Relaxed structures: amorphous Ti56Bi44 oxide

A learned potential made each cell by melting and quenching, and DFT then relaxed it at 0 K.

A cell of the glass, with its volume free (Bi16O64Ti20), relaxed in r2SCAN+rVV10:
100
Lattice="10.9884 0 0 0 10.9884 0 0 0 10.9884" pbc="T T T"
O 10.874 1.106 0.09
O 4.991 1.64 0.172
O 9.779 4.232 0.218
Ti 6.788 1.235 0.328
O 5.437 9.609 0.278
O 7.445 5.35 0.402
Bi 5.783 6.663 0.476
O 2.952 10.924 0.686
O 7.972 10.732 0.798
O 7.565 2.787 0.947
Bi 0.517 2.952 0.886
Ti 3.653 9.308 1.014
Bi 0.84 6.976 1.314
O 10.174 8.731 1.3
O 3.633 5.105 1.382
O 7.428 8.291 1.573
Bi 0.729 10.652 1.748
Ti 6.48 9.906 2.05
O 6.265 0.8 2.154
Bi 8.396 4.747 2.308
O 2.285 8.648 2.264
O 10.015 6.228 2.453
O 0.128 1.629 2.627
Bi 4.045 1.461 2.702
O 4.744 9.506 2.65
Bi 8.81 1.037 3.07
Ti 3.339 5.018 3.145
O 1.612 5.767 3.068
O 7.148 6.382 3.203
Bi 8.961 8.243 3.159
O 2.7 3.221 3.263
O 10.242 10.246 3.425
O 2.43 0.146 3.572
O 7.573 10.055 3.569
O 5.229 4.28 3.672
O 4.115 6.535 4.003
O 10.442 3.735 4.143
Bi 3.005 9.151 4.312
O 7.709 2.737 4.363
Ti 5.904 6.289 4.505
Bi 1.202 2.359 4.687
O 4.815 1.782 4.769
Bi 0.147 5.7 4.792
Ti 6.057 3.356 4.977
O 0.934 8.875 4.958
O 9.69 1.111 5.084
Ti 10.731 10.231 5.314
O 6.763 5.033 5.558
Ti 9.307 2.954 5.747
O 1.647 4.472 5.669
O 6.169 7.668 5.727
O 9.285 4.951 5.991
O 9.371 9.287 5.982
Bi 7.354 10.356 6.12
O 3.488 10.861 6.453
Ti 4.205 1.628 6.612
O 5.012 3.505 6.623
O 10.823 2.83 6.748
O 2.507 2.379 6.766
O 0.696 10.885 6.811
O 5.998 0.997 7.027
O 7.894 3.105 7
Ti 7.978 5.135 7.214
O 8.528 0.583 7.495
Ti 1.449 3.805 7.541
O 8.221 6.955 7.525
Ti 6.373 7.467 7.61
Ti 2.269 10.513 7.785
O 0.587 5.583 7.894
O 6.034 5.617 7.856
Bi 10.508 8.112 7.925
O 6.922 9.302 7.923
O 4.634 8.229 8.061
O 1.735 8.746 8.141
Ti 7.275 1.634 8.239
Ti 4.989 4.085 8.4
O 4.297 2.13 8.621
O 3.031 4.38 8.575
Bi 2.999 7.149 8.824
Bi 10.573 1.067 8.867
O 8.933 4.742 8.859
O 1.864 0.739 9.084
O 3.974 10.469 9.138
O 0.516 3.384 9.17
O 6.506 3.361 9.249
O 10.193 9.803 9.226
Ti 5.607 9.636 9.346
Ti 10.703 5.167 9.469
O 6.574 0.303 9.555
O 8.538 2.02 9.725
O 6.44 7.764 9.753
O 10.404 6.997 9.873
Ti 3.6 1.194 10.023
O 4.688 5.281 10.054
Ti 8.098 3.743 10.321
Ti 3.063 4.493 10.658
O 1.436 5.351 10.695
Bi 8.714 8.913 10.667
O 3.229 7.948 10.808
O 2.703 2.74 10.939

A cell of the glass, with its volume free (Bi16O64Ti20), relaxed in r2SCAN+rVV10:
100
Lattice="11.1475 0 0 0 11.1475 0 0 0 11.1475" pbc="T T T"
O 6.495 2.353 0.194
O 7.526 7.472 0.266
Bi 8.645 2.925 0.403
O 2.364 4.415 0.415
Ti 6.865 5.765 0.392
O 2.979 1.791 0.727
Bi 0.831 0.838 0.939
O 5.198 0.095 1.032
O 7.924 10.096 1.065
Ti 9.021 8.58 1.199
O 9.821 1.108 1.447
Ti 0.935 5.324 1.43
O 1.315 7.07 1.354
O 5.443 5.85 1.451
O 7.914 4.871 1.736
Ti 2.935 3.185 1.821
Ti 5.812 1.667 1.874
O 5.346 8.771 1.852
Bi 3.852 7.119 1.975
O 0.877 2.767 2.116
O 2.807 9.7 2.145
O 4.776 3.131 2.318
O 10.074 9.727 2.263
Ti 8.874 11.146 2.482
O 7.462 1.459 2.649
O 10.688 5.17 2.636
O 9.072 7.313 2.6
Ti 4.424 10.259 2.56
O 2.454 5.011 2.775
Ti 9.009 5.308 3.158
O 4.939 0.802 3.448
Bi 0.889 8.553 3.383
O 0.764 0.341 3.645
O 2.806 2.288 3.665
O 7.587 9.387 3.711
Ti 1.012 2.161 3.891
O 8.945 3.554 4.036
O 9.132 0.512 4.303
O 4.815 9.519 4.308
Ti 8.727 8.042 4.448
Ti 4.527 2.334 4.52
O 1.155 6.682 4.549
Ti 7.93 2.161 4.636
Ti 2.224 5.279 4.638
O 6.287 3.01 4.676
O 0.963 3.968 4.771
O 8.456 6.218 4.751
O 10.359 8.655 4.82
O 4.018 4.265 4.855
O 3.895 6.926 4.863
Bi 5.603 5.639 4.983
O 1.979 9.161 5.15
Ti 6.521 9.844 5.17
O 0.015 1.9 5.517
Bi 10.794 10.949 5.548
O 6.76 0.401 5.655
Ti 3.638 8.827 5.695
O 7.964 8.776 6.097
O 3.962 2.175 6.227
Bi 10.379 3.758 6.263
O 8.434 2.409 6.424
O 5.645 8.902 6.618
O 3.623 10.448 6.715
O 2.386 5.06 6.757
Ti 3.764 3.856 6.997
O 5.278 5.101 7.083
Bi 1.081 7.138 7.224
O 3.314 8.002 7.447
Bi 7.443 0.888 7.788
Ti 7.124 8.33 7.803
O 9.859 0.097 7.856
O 0.105 2.718 7.995
O 10.831 5.488 7.993
O 7.791 6.728 8.051
O 10.802 8.591 8.212
Ti 4.244 9.758 8.223
Bi 7.155 4.512 8.325
O 6.108 2.549 8.375
O 3.486 3.417 8.737
O 5.499 11.05 8.921
O 5.519 8.204 8.978
O 8.031 9.471 8.966
Ti 10.522 1.448 9.082
Bi 4.107 6.531 9.115
Ti 9.917 9.759 9.147
O 1.61 6.937 9.362
O 8.842 1.98 9.536
O 3.043 9.967 9.534
Bi 1.299 4.096 9.566
Bi 9.791 6.394 9.67
Bi 4.742 1.789 9.87
O 5.898 5.326 9.918
O 10.999 10.973 10.072
O 8.313 4.779 10.282
O 0.382 2.289 10.514
Bi 1.76 8.632 10.699
O 10.048 8.564 10.85
O 11.01 5.113 11.012
O 3.707 7.638 11.014
Bi 6.147 9.417 11.051

A cell of the glass, with its volume free (Bi16O66Ti21), relaxed in r2SCAN+rVV10:
103
Lattice="11.273 0 0 0 11.273 0 0 0 11.273" pbc="T T T"
O 3.345 0.307 0.043
Bi 8.229 0.027 0.142
O 4.527 2.921 0.126
O 9.123 4.887 0.061
O 3.705 8.744 0.296
O 6.566 9.399 0.409
O 6.198 4.945 0.532
O 1.869 6.777 0.513
Bi 11.268 2.563 0.918
O 0.644 4.718 1.023
Ti 3.197 1.792 1.062
O 7.784 7.151 1.134
Bi 9.789 6.624 1.273
O 7.2 2.831 1.365
O 9.897 0.69 1.521
Ti 5.504 3.585 1.748
O 9.197 9.111 1.832
O 4.533 10.358 1.962
O 1.606 1.72 2.059
O 3.298 4.129 2.058
Ti 2.14 5.467 2.099
O 5.546 7.727 2.089
Ti 7.357 8.891 2.149
Ti 3.736 8.642 2.22
O 4.638 1.867 2.462
O 1.968 8.883 2.529
Bi 10.935 10.305 2.574
O 10.287 3.115 2.724
O 7.179 10.77 2.733
O 3.382 6.696 2.801
O 5.799 4.527 3.222
Bi 8.608 1.679 3.343
O 9.865 5.998 3.417
Bi 5.295 0.059 3.62
O 1.141 4.713 3.574
O 7.28 8.17 3.866
Bi 5.238 6.414 4.021
Ti 10.41 4.389 4.092
O 10.024 0.253 4.176
O 3.981 9.047 4.18
Bi 2.596 3.373 4.307
Ti 2.147 8.939 4.505
O 1.352 10.532 4.491
O 1.027 7.386 4.562
O 9.969 8.739 4.715
O 8.899 3.466 4.818
O 3.786 5.119 5.073
O 7.349 1.422 5.291
Ti 10.746 7.056 5.29
Ti 8.26 8.54 5.328
O 0.321 2.351 5.533
O 10.799 5.155 5.749
Bi 11.221 0.228 5.971
O 8.546 7.062 6.307
O 7.428 9.786 6.298
Ti 7.873 3.089 6.37
O 2.215 3.936 6.382
O 2.306 8.696 6.446
O 7.04 4.697 6.648
O 5.315 11.221 6.621
Ti 7.173 0.259 6.791
Ti 3.39 5.363 6.935
O 9.189 0.473 6.989
Bi 4.072 1.784 7.055
O 10.999 7.491 7.067
O 4.923 6.426 7.215
Bi 0.334 3.546 7.296
O 6.49 2.16 7.416
Bi 4.278 9.47 7.573
O 2.903 11.238 7.613
O 9.09 3.012 7.708
O 2.042 6.237 7.833
Ti 1.353 8.016 7.854
O 4.369 4.129 8.011
Ti 6.033 5.184 8.053
Bi 9.131 6.55 8.326
O 0.335 9.778 8.274
O 11.187 1.506 8.416
O 2.337 2.48 8.466
Ti 9.373 1.249 8.633
O 7.471 0.348 8.717
O 4.614 1.713 9.096
O 7.055 6.349 9.066
O 2.639 8.724 9.151
Bi 1.746 0.555 9.356
Ti 6.456 1.81 9.384
O 6.597 3.728 9.524
O 9.17 8.322 9.453
O 5.012 10.006 9.498
O 0.495 7.553 9.721
Ti 10.659 9.366 9.711
Ti 3.562 3.314 9.853
O 9.857 11.07 9.899
O 3.234 5.064 10.172
Bi 1.147 5.421 10.241
O 8.38 2.095 10.306
O 2.113 2.629 10.921
Ti 1.987 8.448 10.881
O 6.09 0.739 10.986
Ti 7.641 3.871 11.15
Bi 5.968 7.123 11.247
O 0.63 9.645 11.2
Ti 4.987 10.503 11.175

A cell of the glass, with its volume free (Bi16O64Ti20), relaxed in r2SCAN+rVV10:
100
Lattice="11.1067 0 0 0 11.1067 0 0 0 11.1067" pbc="T T T"
O 4.433 2.408 0.025
O 7.043 9.613 0.035
O 3.748 7.693 0.238
O 10.125 4.756 0.344
O 2.223 10.023 0.344
Ti 10.833 3.063 0.436
Ti 2.889 6.061 0.65
O 5.411 5.533 0.704
O 1.193 6.551 0.684
Bi 6.119 0.91 0.757
O 1.485 2.722 1.177
Ti 3.527 9.163 1.386
Ti 0.632 10.024 1.489
O 4.737 10.459 1.896
O 9.806 2.556 1.95
Bi 10.545 6.632 1.971
O 10.615 8.828 2.112
O 8.008 0.247 2.211
O 3.294 5.765 2.416
Ti 5.385 6.167 2.418
O 7.168 6.778 2.359
Bi 8.175 3.945 2.533
O 2.133 8.963 2.602
O 0.076 0.321 2.666
O 5.532 1.779 2.664
O 4.746 7.931 2.723
O 2.835 0.897 2.987
Ti 9.161 1.089 3.175
Bi 7.065 8.918 3.23
Ti 4.671 0.478 3.539
O 9.648 4.993 3.612
Bi 3.502 3.588 3.709
O 5.506 4.919 3.733
Ti 1.345 1.172 3.839
O 0.869 6.564 3.763
O 8.229 2.465 4.036
O 1.283 2.944 4.083
Bi 2.801 7.562 4.17
O 8.836 8.347 4.446
O 6.067 10.689 4.456
Bi 10.728 9.418 4.663
O 3.708 9.907 4.748
O 9.492 0.13 4.786
O 4.203 1.845 4.949
Bi 0.155 4.932 5.037
O 6.304 8.123 5.129
O 1.452 0.182 5.427
O 2.987 4.818 5.476
Bi 5.379 5.862 5.916
Ti 5.501 9.626 5.955
O 1.603 8.596 6.056
O 5.692 3.721 6.206
O 7.489 5.69 6.203
O 10.43 6.682 6.187
Ti 2.667 10.144 6.232
O 6.96 1.421 6.423
Bi 7.943 3.475 6.44
Ti 5.231 1.931 6.502
Bi 8.395 7.641 6.508
O 10.235 9.198 6.736
O 4.193 8.52 6.764
O 4.422 0.109 6.88
Bi 8.715 -0.001 7.057
O 0.781 3.235 7.081
O 6.796 9.833 7.229
Ti 0.399 7.66 7.403
Bi 2.633 4.447 7.649
O 1.688 6.396 7.685
O 9.29 2.024 7.772
O 4.546 5.787 8.096
O 4.354 2.292 8.177
O 2.569 10.324 8.215
Ti 10.985 2.586 8.461
O 7.154 3.343 8.462
O 0.244 0.659 8.593
Ti 3.872 0.553 8.731
O 9.862 4.254 8.737
O 10.111 7.059 8.732
Bi 3.904 7.75 8.729
O 0.639 8.87 8.965
O 8.692 9.388 9.028
O 6.01 8.109 9.156
O 7.503 0.605 9.277
Ti 6.764 9.869 9.413
Ti 8.185 2.231 9.52
Ti 1.198 10.664 9.562
O 5.045 10.727 9.679
Ti 9.486 5.602 9.802
O 2.484 1.042 9.937
O 1.002 3.214 9.864
O 7.689 5.575 9.911
Ti 10.042 8.676 9.893
Bi 5.613 4.071 10.02
O 9.883 2.067 10.374
O 3.08 4.626 10.588
Ti 2.595 2.756 10.875
O 10.87 10.177 10.922
O 7.224 2.827 11.065
Bi 6.977 7.284 11.104
O 9.327 7.432 11.092

A cell of the glass, with its volume free (Bi16O64Ti20), relaxed in r2SCAN+rVV10:
100
Lattice="10.9595 0 0 0 10.9595 0 0 0 10.9595" pbc="T T T"
O 1.686 6.014 0.23
O 10.078 7.309 0.344
Bi 1.531 1.856 0.458
O 2.335 8.561 0.6
Bi 9.805 9.697 0.586
O 5.456 0.081 0.673
O 7.366 9.018 0.704
Ti 10.751 5.778 0.841
Ti 6.033 7.791 0.794
Ti 3.787 9.826 0.895
Bi 5.41 2.247 1.096
O 4.178 6.728 1.276
O 0.337 0.302 1.447
O 0.65 3.628 1.545
O 7.707 2.86 1.747
Ti 7.457 4.759 1.748
O 5.527 4.436 1.784
Ti 2.285 7.069 1.922
O 9.322 5.22 2.018
O 5.064 8.913 2.053
O 2.917 10.895 2.145
O 6.633 6.58 2.161
O 0.68 6.076 2.617
O 2.814 2.823 2.675
O 10.888 9.025 2.652
O 8.838 10.699 2.731
Ti 4.953 5.862 2.841
Bi 9.718 1.715 2.885
Ti 1.37 10.23 2.935
O 3.003 5.561 2.965
Ti 1.484 4.278 3.079
O 2.524 8.372 3.13
Bi 6.342 10.304 3.072
O 7.718 4.741 3.8
Ti 9.334 9.152 3.792
O 5.539 1.955 3.939
Ti 9.651 5.4 3.86
O 7.555 8.739 3.884
O 0.42 0.656 3.968
O 10.857 4.026 4.121
Ti 3.797 2.767 4.184
O 9.578 7.219 4.222
O 4.948 4.435 4.319
O 8.361 2.125 4.548
Ti 6.856 3.152 4.507
O 4.672 7.004 4.496
O 4.752 9.872 4.498
O 1.885 9.872 4.837
O 2.443 4.076 4.915
Ti 3.449 8.588 4.968
O 3.224 1.588 5.424
Ti 3.57 5.574 5.356
O 9.794 9.907 5.39
Bi 7.557 6.859 5.612
O 2.437 7.055 5.716
Ti 0.493 10.799 5.7
O 9.143 5.304 5.806
O 6.789 3.331 6.295
Bi 4.996 0.048 6.403
O 6.977 9.986 6.405
Bi 0.242 7.572 6.48
O 0.397 1.34 6.73
Bi 9.359 3.357 6.706
O 3.81 9.183 6.744
O 4.153 4.998 6.895
O 8.945 7.914 7.007
Bi 2.295 2.762 7.115
O 0.706 9.61 7.203
O 0.161 4.456 7.447
Ti 8.386 9.695 7.417
O 6.775 6.18 7.608
O 4.4 2.288 7.84
O 9.346 0.211 7.996
Bi 5.815 3.99 8.093
O 2.29 0.923 8.382
O 8.28 3.991 8.49
O 0.683 7.029 8.529
Bi 5.347 7.872 8.471
Ti 0.144 0.427 8.563
O 5.434 10.946 8.858
Ti 0.725 5.184 8.965
O 7.522 9.173 8.968
O 3.557 6.825 9.118
O 2.203 4.172 9.188
Ti 3.966 1.079 9.296
Bi 8.314 6.204 9.307
Bi 2.076 8.768 9.328
O 0.009 1.778 9.731
O 0.264 9.958 9.789
O 6.395 2.513 10.133
O 6.3 6.74 10.146
O 10.38 4.829 10.195
Ti 6.684 10.348 10.299
Bi 8.502 2.699 10.426
O 3.065 10.73 10.387
Bi 3.633 5.244 10.495
O 5.002 8.867 10.467
O 3.783 2.393 10.584
O 8.152 0.367 10.673
O 7.77 4.844 10.935

A cell of the glass, with its volume free (Bi16O66Ti21), relaxed in r2SCAN+rVV10:
103
Lattice="11.1895 0 0 0 11.1895 0 0 0 11.1895" pbc="T T T"
O 8.115 8.528 0.046
Bi 10.806 4.761 0.128
Ti 6.524 6.001 0.12
Bi 0.773 9.258 0.145
O 5.559 7.701 0.172
O 4.441 2.824 0.253
Ti 3.373 4.276 0.306
O 6.691 1.533 0.547
O 4.854 5.394 0.844
O 1.613 3.781 0.878
Ti 3.894 7.252 0.888
O 3.128 8.88 0.901
O 7.788 6.049 1.36
Ti 8.842 7.68 1.445
O 5.717 10.259 1.416
O 9.968 3.015 1.477
O 8.585 10.997 1.599
Bi 6.214 3.299 1.931
O 10.556 8.408 1.919
Bi 3.528 10.802 1.877
O 0.243 5.555 1.993
O 1.267 10.373 2.008
Ti 6.986 0.349 2.115
O 3.337 4.387 2.642
O 3.928 7.035 2.697
O 4.837 1.771 2.781
Ti 1.418 4.335 2.819
O 7.741 1.987 2.992
O 8.145 8.293 3.003
Ti 9.426 2.99 3.162
Bi 10.821 10.095 3.322
O 2.012 2.438 3.415
O 8.555 4.494 3.578
Bi 6.145 8.603 3.722
O 6.649 10.833 3.836
Ti 4.297 5.717 3.924
O 3.728 10.139 3.911
Ti 3.872 2.786 3.963
O 11.149 3.72 3.981
O 5.393 3.964 3.974
O 1.62 5.764 4.142
O 6.029 6.332 4.125
Bi 10.676 6.619 4.116
O 10.144 1.465 4.179
Ti 0.654 2.017 4.664
O 0.354 8.564 4.684
O 1.24 0.136 4.796
Bi 8.16 0.401 5.188
Bi 7.224 4.841 5.241
O 3.342 4.305 5.317
Ti 2.979 11.023 5.294
O 3.708 1.515 5.369
O 3.757 6.798 5.449
O 8.76 6.48 5.511
O 7.261 2.244 5.831
O 6.817 8.71 5.766
Ti 2.271 5.806 5.952
O 0.337 6.427 6.265
O 0.975 2.397 6.394
O 9.446 9.046 6.548
Ti 8.036 7.707 6.683
Bi 0.328 8.747 6.985
O 3.109 10.315 6.979
O 6.592 6.407 7.155
O 9.686 2.309 7.286
O 7.908 0.222 7.364
Bi 4.676 7.716 7.384
Bi 3.328 2.915 7.52
O 2.001 4.67 7.453
Ti 7.901 2.351 7.581
Bi 10.587 5.001 7.645
O 2.47 7.119 7.694
O 10.764 11.034 7.722
O 7.907 4.223 7.788
Ti 0.099 1.551 7.878
O 9.365 6.655 8.084
O 5.49 3.327 8.325
Ti 8.973 10.205 8.269
O 2.029 1.312 8.515
O 7.763 8.707 8.494
Ti 6.401 5.083 8.595
O 4.576 5.929 8.674
Ti 3.506 10.789 8.822
Ti 2.48 5.793 9.069
O 4.5 9.296 9.109
O 10.353 8.846 9.168
O 4.692 0.91 9.35
O 0.603 5.686 9.344
O 7.473 1.941 9.352
O 11.047 2.368 9.568
Ti 9.066 7.594 9.637
O 2.959 4.001 9.672
O 7.314 6.396 9.698
O 8.496 10.766 9.891
Ti 5.817 2.382 9.998
O 2.325 10.578 10.203
O 6.488 4.227 10.432
Bi 6.348 9.649 10.501
Bi 1.509 1.464 10.694
O 2.727 6.262 10.939
O 11.068 0.067 11.061
Bi 9.119 1.211 11.101
O 9.905 6.798 11.086
